Relaxed structures from a DFT study of CH3C(CH)O adsorbed on Al-terminated RuAl(100)

They can include metastable forms and reference structures, such as a clean host or a free molecule. Learned potentials proposed many of the starting structures, and made any amorphous part.

A slab (Al48C3H4ORu36), relaxed in rev-vdW-DF2 with the first 48 atoms held:
92
Lattice="10.7907 0 0 -4.1503 9.9606 0 0 0 27.5" pbc="T T F"
Al 0 0 6
Al 4.15 0.83 6
Al 8.3 1.66 6
Al 1.66 2.49 6
Al 5.81 3.32 6
Al -0.83 4.15 6
Al 3.32 4.98 6
Al 7.471 5.81 6
Al 0.83 6.64 6
Al 4.98 7.471 6
Al -1.66 8.3 6
Al 2.49 9.131 6
Ru 2.075 0.415 7.496
Ru 6.225 1.245 7.496
Ru -0.415 2.075 7.496
Ru 3.735 2.905 7.496
Ru 7.886 3.735 7.496
Ru 1.245 4.565 7.496
Ru 5.395 5.395 7.496
Ru -1.245 6.225 7.496
Ru 2.905 7.056 7.496
Ru 7.055 7.886 7.496
Ru 0.415 8.716 7.496
Ru 4.565 9.546 7.496
Al 0 0 8.993
Al 4.15 0.83 8.993
Al 8.3 1.66 8.993
Al 1.66 2.49 8.993
Al 5.81 3.32 8.993
Al -0.83 4.15 8.993
Al 3.32 4.98 8.993
Al 7.471 5.81 8.993
Al 0.83 6.64 8.993
Al 4.98 7.471 8.993
Al -1.66 8.3 8.993
Al 2.49 9.131 8.993
Ru 2.075 0.415 10.489
Ru 6.225 1.245 10.489
Ru -0.415 2.075 10.489
Ru 3.735 2.905 10.489
Ru 7.886 3.735 10.489
Ru 1.245 4.565 10.489
Ru 5.395 5.395 10.489
Ru -1.245 6.225 10.489
Ru 2.905 7.056 10.489
Ru 7.055 7.886 10.489
Ru 0.415 8.716 10.489
Ru 4.565 9.546 10.489
Al -0.002 0.002 11.975
Al 4.149 0.828 11.971
Al 8.301 1.67 11.975
Al 1.659 2.482 11.975
Al 5.813 3.324 11.972
Al -0.828 4.147 11.975
Al 3.329 4.985 11.975
Al 7.465 5.803 11.979
Al 0.832 6.64 11.975
Al 4.977 7.471 11.975
Al -1.657 8.306 11.986
Al 2.483 9.126 11.975
Ru 2.08 0.388 13.537
Ru 6.224 1.247 13.523
Ru -0.415 2.073 13.537
Ru 3.738 2.905 13.523
Ru 7.881 3.762 13.543
Ru 1.254 4.561 13.533
Ru 5.421 5.402 13.543
Ru -1.267 6.239 13.498
Ru 2.903 7.055 13.537
Ru 7.076 7.871 13.499
Ru 0.388 8.71 13.536
Ru 4.557 9.553 13.533
Al 4.145 0.823 14.796
Al 8.297 1.682 14.794
Al 1.665 2.465 14.792
Al 5.813 3.325 14.8
Al -0.835 4.181 14.783
Al 3.342 4.986 14.795
Al 0.79 6.639 14.791
Al 5.01 7.478 14.783
Al 2.465 9.125 14.792
Al 6.654 9.924 14.791
Al 7.491 5.841 15.001
Al -1.675 8.279 15.063
O 7.59 5.987 16.776
C -1.871 7.976 16.991
C -2.571 6.924 17.517
H -1.424 8.637 17.746
C -2.735 6.662 18.991
H -2.322 5.673 19.247
H 6.985 6.634 19.252
H -2.236 7.427 19.598

A slab (Al48C3H4ORu36), relaxed in rev-vdW-DF2 with the first 48 atoms held:
92
Lattice="10.7907 0 0 -4.1503 9.9606 0 0 0 27.5" pbc="T T F"
Al 0 0 6
Al 4.15 0.83 6
Al 8.3 1.66 6
Al 1.66 2.49 6
Al 5.81 3.32 6
Al -0.83 4.15 6
Al 3.32 4.98 6
Al 7.471 5.81 6
Al 0.83 6.64 6
Al 4.98 7.471 6
Al -1.66 8.3 6
Al 2.49 9.131 6
Ru 2.075 0.415 7.496
Ru 6.225 1.245 7.496
Ru -0.415 2.075 7.496
Ru 3.735 2.905 7.496
Ru 7.886 3.735 7.496
Ru 1.245 4.565 7.496
Ru 5.395 5.395 7.496
Ru -1.245 6.225 7.496
Ru 2.905 7.056 7.496
Ru 7.055 7.886 7.496
Ru 0.415 8.716 7.496
Ru 4.565 9.546 7.496
Al 0 0 8.993
Al 4.15 0.83 8.993
Al 8.3 1.66 8.993
Al 1.66 2.49 8.993
Al 5.81 3.32 8.993
Al -0.83 4.15 8.993
Al 3.32 4.98 8.993
Al 7.471 5.81 8.993
Al 0.83 6.64 8.993
Al 4.98 7.471 8.993
Al -1.66 8.3 8.993
Al 2.49 9.131 8.993
Ru 2.075 0.415 10.489
Ru 6.225 1.245 10.489
Ru -0.415 2.075 10.489
Ru 3.735 2.905 10.489
Ru 7.886 3.735 10.489
Ru 1.245 4.565 10.489
Ru 5.395 5.395 10.489
Ru -1.245 6.225 10.489
Ru 2.905 7.056 10.489
Ru 7.055 7.886 10.489
Ru 0.415 8.716 10.489
Ru 4.565 9.546 10.489
Al 4.116 0.837 11.978
Al 8.346 1.657 11.953
Al 1.679 2.489 11.979
Al 5.79 3.367 11.97
Al -0.833 4.148 11.967
Al 3.324 4.993 12.002
Al 7.458 5.81 11.973
Al 0.85 6.622 11.967
Al 4.969 7.458 11.995
Al -1.682 8.305 11.962
Al 2.512 9.102 11.977
Al 6.636 9.956 11.985
Ru 6.237 1.274 13.363
Ru 0.415 8.707 13.443
Ru -0.393 2.076 13.515
Ru 7.862 3.726 13.528
Ru 1.244 4.565 13.534
Ru -1.248 6.222 13.515
Ru 7.048 7.882 13.528
Ru 2.096 0.412 13.566
Ru 3.771 2.878 13.578
Ru 5.398 5.367 13.585
Ru 2.892 7.099 13.612
Ru 4.529 9.538 13.589
Al 8.302 1.67 14.745
Al -0.001 0.001 14.793
Al 1.684 2.492 14.805
Al -0.846 4.138 14.783
Al 3.315 4.97 14.808
Al 7.474 5.804 14.801
Al 0.81 6.665 14.794
Al 4.989 7.455 14.829
Al -1.641 8.296 14.777
Al 4.214 0.775 14.929
Al 2.357 9.3 14.934
Al 5.825 3.241 14.972
C 5.302 0.41 16.608
O 6.045 2.691 16.72
C 5.86 1.51 17.271
H 0.936 9.533 17.291
C 6.331 1.455 18.7
H 7.404 1.704 18.739
H 6.171 0.468 19.149
H 5.809 2.219 19.297

A slab (Al48C3H4ORu36), relaxed in rev-vdW-DF2 with the first 48 atoms held:
92
Lattice="10.7907 0 0 -4.1503 9.9606 0 0 0 27.5" pbc="T T F"
Al 0 0 6
Al 4.15 0.83 6
Al 8.3 1.66 6
Al 1.66 2.49 6
Al 5.81 3.32 6
Al -0.83 4.15 6
Al 3.32 4.98 6
Al 7.471 5.81 6
Al 0.83 6.64 6
Al 4.98 7.471 6
Al -1.66 8.3 6
Al 2.49 9.131 6
Ru 2.075 0.415 7.496
Ru 6.225 1.245 7.496
Ru -0.415 2.075 7.496
Ru 3.735 2.905 7.496
Ru 7.886 3.735 7.496
Ru 1.245 4.565 7.496
Ru 5.395 5.395 7.496
Ru -1.245 6.225 7.496
Ru 2.905 7.056 7.496
Ru 7.055 7.886 7.496
Ru 0.415 8.716 7.496
Ru 4.565 9.546 7.496
Al 0 0 8.993
Al 4.15 0.83 8.993
Al 8.3 1.66 8.993
Al 1.66 2.49 8.993
Al 5.81 3.32 8.993
Al -0.83 4.15 8.993
Al 3.32 4.98 8.993
Al 7.471 5.81 8.993
Al 0.83 6.64 8.993
Al 4.98 7.471 8.993
Al -1.66 8.3 8.993
Al 2.49 9.131 8.993
Ru 2.075 0.415 10.489
Ru 6.225 1.245 10.489
Ru -0.415 2.075 10.489
Ru 3.735 2.905 10.489
Ru 7.886 3.735 10.489
Ru 1.245 4.565 10.489
Ru 5.395 5.395 10.489
Ru -1.245 6.225 10.489
Ru 2.905 7.056 10.489
Ru 7.055 7.886 10.489
Ru 0.415 8.716 10.489
Ru 4.565 9.546 10.489
Al 4.12 0.882 11.968
Al 8.326 1.651 11.963
Al 1.667 2.489 12
Al 5.794 3.339 11.964
Al -0.812 4.137 11.967
Al 3.312 4.983 11.998
Al 7.457 5.819 11.967
Al 0.858 6.584 11.975
Al 4.972 7.476 11.995
Al -1.725 8.305 11.965
Al 2.547 9.124 11.966
Al -4.146 9.956 11.999
Ru 0.406 8.707 13.305
Ru 6.232 1.247 13.449
Ru -0.407 2.069 13.534
Ru 7.887 3.736 13.507
Ru 5.393 5.4 13.537
Ru -1.236 6.226 13.472
Ru 2.125 0.389 13.638
Ru 3.74 2.893 13.575
Ru 1.238 4.589 13.589
Ru 2.857 7.09 13.604
Ru 7.059 7.887 13.566
Ru 4.542 9.544 13.586
Al 8.278 1.666 14.787
Al 1.66 2.497 14.821
Al 5.824 3.3 14.782
Al -0.84 4.161 14.788
Al 3.319 4.995 14.815
Al 7.497 5.811 14.784
Al 4.963 7.466 14.819
Al -1.569 8.239 14.841
Al -4.15 9.959 14.818
Al 4.261 0.766 14.863
Al 2.359 9.175 14.878
Al 0.773 6.704 14.979
O 1.086 9.695 16.32
C 0.111 7.532 16.703
C 0.324 8.828 17.085
H -0.483 6.956 17.429
H 3.272 0.417 17.956
C -0.265 9.517 18.279
H -0.894 8.836 18.865
H 0.534 9.92 18.921

A slab (Al48C3H4ORu36), relaxed in rev-vdW-DF2 with the first 48 atoms held:
92
Lattice="10.7907 0 0 -4.1503 9.9606 0 0 0 27.5" pbc="T T F"
Al 0 0 6
Al 4.15 0.83 6
Al 8.3 1.66 6
Al 1.66 2.49 6
Al 5.81 3.32 6
Al -0.83 4.15 6
Al 3.32 4.98 6
Al 7.471 5.81 6
Al 0.83 6.64 6
Al 4.98 7.471 6
Al -1.66 8.3 6
Al 2.49 9.131 6
Ru 2.075 0.415 7.496
Ru 6.225 1.245 7.496
Ru -0.415 2.075 7.496
Ru 3.735 2.905 7.496
Ru 7.886 3.735 7.496
Ru 1.245 4.565 7.496
Ru 5.395 5.395 7.496
Ru -1.245 6.225 7.496
Ru 2.905 7.056 7.496
Ru 7.055 7.886 7.496
Ru 0.415 8.716 7.496
Ru 4.565 9.546 7.496
Al 0 0 8.993
Al 4.15 0.83 8.993
Al 8.3 1.66 8.993
Al 1.66 2.49 8.993
Al 5.81 3.32 8.993
Al -0.83 4.15 8.993
Al 3.32 4.98 8.993
Al 7.471 5.81 8.993
Al 0.83 6.64 8.993
Al 4.98 7.471 8.993
Al -1.66 8.3 8.993
Al 2.49 9.131 8.993
Ru 2.075 0.415 10.489
Ru 6.225 1.245 10.489
Ru -0.415 2.075 10.489
Ru 3.735 2.905 10.489
Ru 7.886 3.735 10.489
Ru 1.245 4.565 10.489
Ru 5.395 5.395 10.489
Ru -1.245 6.225 10.489
Ru 2.905 7.056 10.489
Ru 7.055 7.886 10.489
Ru 0.415 8.716 10.489
Ru 4.565 9.546 10.489
Al 10.773 0.013 11.967
Al 4.167 0.812 11.964
Al 8.294 1.661 12
Al 1.635 2.499 11.963
Al 5.84 3.268 11.968
Al -0.834 4.155 11.999
Al 3.264 4.987 11.967
Al 7.535 5.806 11.965
Al 0.838 6.635 11.995
Al 4.952 7.527 11.975
Al -1.646 8.291 11.967
Al 2.498 9.127 11.998
Ru 5.404 5.404 13.305
Ru 3.728 2.903 13.45
Ru 2.074 0.414 13.507
Ru -0.423 2.082 13.534
Ru 7.047 7.885 13.471
Ru 0.418 8.71 13.537
Ru 6.22 1.256 13.575
Ru 7.835 3.762 13.638
Ru 1.269 4.566 13.586
Ru -1.249 6.224 13.566
Ru 2.953 7.02 13.605
Ru 4.572 9.521 13.589
Al 4.137 0.85 14.782
Al 8.3 1.654 14.821
Al 1.683 2.484 14.787
Al -0.83 4.152 14.818
Al 7.378 5.872 14.842
Al 0.847 6.645 14.819
Al -1.686 8.3 14.784
Al 2.492 9.115 14.815
Al -4.14 9.95 14.788
Al 5.7 3.383 14.862
Al 3.452 4.935 14.879
Al 5.038 7.407 14.978
O 4.726 4.414 16.322
C 5.708 6.575 16.699
C 5.494 5.28 17.082
H 6.304 7.151 17.424
H 6.699 3.728 17.946
C 6.09 4.591 18.272
H 5.294 4.189 18.92
H 6.723 5.271 18.854

A slab (Al48C3H4ORu36), relaxed in rev-vdW-DF2 with the first 48 atoms held:
92
Lattice="10.7907 0 0 -4.1503 9.9606 0 0 0 27.5" pbc="T T F"
Al 0 0 6
Al 4.15 0.83 6
Al 8.3 1.66 6
Al 1.66 2.49 6
Al 5.81 3.32 6
Al -0.83 4.15 6
Al 3.32 4.98 6
Al 7.471 5.81 6
Al 0.83 6.64 6
Al 4.98 7.471 6
Al -1.66 8.3 6
Al 2.49 9.131 6
Ru 2.075 0.415 7.496
Ru 6.225 1.245 7.496
Ru -0.415 2.075 7.496
Ru 3.735 2.905 7.496
Ru 7.886 3.735 7.496
Ru 1.245 4.565 7.496
Ru 5.395 5.395 7.496
Ru -1.245 6.225 7.496
Ru 2.905 7.056 7.496
Ru 7.055 7.886 7.496
Ru 0.415 8.716 7.496
Ru 4.565 9.546 7.496
Al 0 0 8.993
Al 4.15 0.83 8.993
Al 8.3 1.66 8.993
Al 1.66 2.49 8.993
Al 5.81 3.32 8.993
Al -0.83 4.15 8.993
Al 3.32 4.98 8.993
Al 7.471 5.81 8.993
Al 0.83 6.64 8.993
Al 4.98 7.471 8.993
Al -1.66 8.3 8.993
Al 2.49 9.131 8.993
Ru 2.075 0.415 10.489
Ru 6.225 1.245 10.489
Ru -0.415 2.075 10.489
Ru 3.735 2.905 10.489
Ru 7.886 3.735 10.489
Ru 1.245 4.565 10.489
Ru 5.395 5.395 10.489
Ru -1.245 6.225 10.489
Ru 2.905 7.056 10.489
Ru 7.055 7.886 10.489
Ru 0.415 8.716 10.489
Ru 4.565 9.546 10.489
Al -0.001 0.009 11.965
Al 4.145 0.828 11.956
Al 8.301 1.678 11.989
Al 1.655 2.488 11.961
Al 5.831 3.327 11.974
Al -0.853 4.148 11.997
Al 3.32 4.982 11.96
Al 7.478 5.785 11.981
Al 0.828 6.636 11.962
Al 4.98 7.472 11.96
Al -1.661 8.296 11.963
Al 2.495 9.125 11.957
Ru 2.084 0.409 13.531
Ru 6.226 1.24 13.482
Ru -0.422 2.085 13.521
Ru 3.721 2.9 13.505
Ru 1.252 4.567 13.518
Ru 5.396 5.395 13.526
Ru -1.246 6.215 13.534
Ru 2.908 7.061 13.518
Ru 7.052 7.907 13.504
Ru 0.414 8.712 13.5
Ru 4.567 9.537 13.528
Ru 7.881 3.701 13.728
Al 0.003 0.028 14.786
Al 4.177 0.827 14.777
Al 1.647 2.485 14.775
Al 5.722 3.311 14.776
Al 3.314 4.985 14.78
Al 7.457 5.88 14.777
Al 0.834 6.647 14.777
Al 4.981 7.462 14.785
Al -1.651 8.287 14.784
Al 2.475 9.144 14.778
Al 8.325 1.572 14.865
Al -0.727 4.183 14.915
C 7.663 3.214 16.024
H 6.738 2.839 16.539
O -1.032 4.056 16.725
C 8.573 3.603 17.023
C 8.283 3.485 18.492
H 7.298 3.046 18.69
H 9.061 2.873 18.974
H 8.332 4.484 18.952
